Relaxed structures: Cmcm NbB(010) on Cmcm TaB(010)

1 cell of NbB(010) on 1 of TaB(010), with [001] along [001]; the film is strained by −0.4% and −0.6% in the plane and +0.4% along its normal. The learned potential PET-MAD placed the film on the substrate, for up to three pairs of terminations. DFT then relaxed up to 6 Å on each side of the interface, with the rest of the substrate held and the rest of the film rigid, and the same atoms of each slab alone.

The interface (12 B, 6 Nb and 6 Ta atoms), relaxed in r2SCAN+rVV10:
24
Lattice="3.1503 0 0 0 3.2729 0 0 0 38.4" pbc="T T F"
Ta 0.785 3.272 7.135
B 2.361 1.633 7.891
B 0.786 1.635 8.869
Ta 2.364 3.271 9.629
Ta 0.788 1.637 11.435
B 2.363 0 12.163
B 0.788 0 13.208
Ta 2.363 1.637 13.944
Ta 0.788 0 15.755
B 2.364 1.637 16.494
B 0.789 1.637 17.535
Ta 2.364 0.001 18.288
Nb 0.789 1.637 20.097
B 2.364 0.001 20.859
B 0.789 0.001 21.882
Nb 2.364 1.637 22.641
Nb 0.789 0.001 24.471
B 2.365 1.637 25.231
B 0.789 1.637 26.252
Nb 2.364 0.002 27.013
Nb 0.79 1.635 28.831
B 2.363 3.272 29.598
B 0.787 3.269 30.579
Nb 2.361 1.636 31.327

The slab of Cmcm TaB(010) alone (6 B and 6 Ta atoms), relaxed in r2SCAN+rVV10:
12
Lattice="3.1503 0 0 0 3.2729 0 0 0 25.6" pbc="T T F"
Ta 0.785 3.272 7.249
B 2.361 1.633 8.006
B 0.786 1.635 8.983
Ta 2.364 3.271 9.743
Ta 0.788 1.637 11.549
B 2.363 0 12.277
B 0.788 0 13.322
Ta 2.363 1.636 14.039
Ta 0.788 0.001 15.894
B 2.363 1.637 16.662
B 0.788 1.637 17.644
Ta 2.363 0.001 18.389

The strained slab of Cmcm NbB(010) alone (6 B and 6 Nb atoms), relaxed in r2SCAN+rVV10:
12
Lattice="3.1503 0 0 0 3.2729 0 0 0 25.6" pbc="T T F"
Nb 0.794 1.641 7.163
B 2.369 0.004 7.938
B 0.794 0.004 8.879
Nb 2.369 1.641 9.674
Nb 0.794 0.004 11.549
B 2.369 1.641 12.29
B 0.794 1.64 13.311
Nb 2.369 0.005 14.072
Nb 0.794 1.638 15.89
B 2.367 0.003 16.657
B 0.791 3.272 17.638
Nb 2.366 1.639 18.386

The interface (12 B, 6 Nb and 6 Ta atoms), relaxed in r2SCAN+rVV10:
24
Lattice="3.1503 0 0 0 3.2729 0 0 0 38.4" pbc="T T F"
B 0.791 3.272 6.918
Ta 2.366 1.635 7.293
Ta 0.788 3.272 9.197
B 2.363 1.635 9.875
B 0.787 1.636 10.958
Ta 2.363 0 11.677
Ta 0.788 1.637 13.476
B 2.363 0.001 14.209
B 0.788 0.001 15.302
Ta 2.363 1.637 15.979
Ta 0.789 0.003 18.091
B 2.364 1.639 18.148
Nb 2.365 1.642 20.302
B 0.789 0.005 21.041
B 2.365 0.005 22.075
Nb 0.789 1.642 22.843
Nb 2.365 0.006 24.672
B 0.79 1.642 25.431
B 2.365 1.642 26.452
Nb 0.789 0.006 27.214
Nb 2.365 1.64 29.032
B 0.788 0.004 29.799
B 2.362 0.001 30.779
Nb 0.786 1.641 31.527

The slab of Cmcm TaB(010) alone (6 B and 6 Ta atoms), relaxed in r2SCAN+rVV10:
12
Lattice="3.1503 0 0 0 3.2729 0 0 0 25.6" pbc="T T F"
B 0.791 3.272 7.127
Ta 2.366 1.635 7.503
Ta 0.788 3.272 9.406
B 2.363 1.635 10.085
B 0.787 1.636 11.167
Ta 2.363 0 11.886
Ta 0.788 1.637 13.691
B 2.363 0 14.412
B 0.788 0 15.527
Ta 2.363 1.637 16.185
Ta 0.788 0 18.102
B 2.363 1.637 18.537
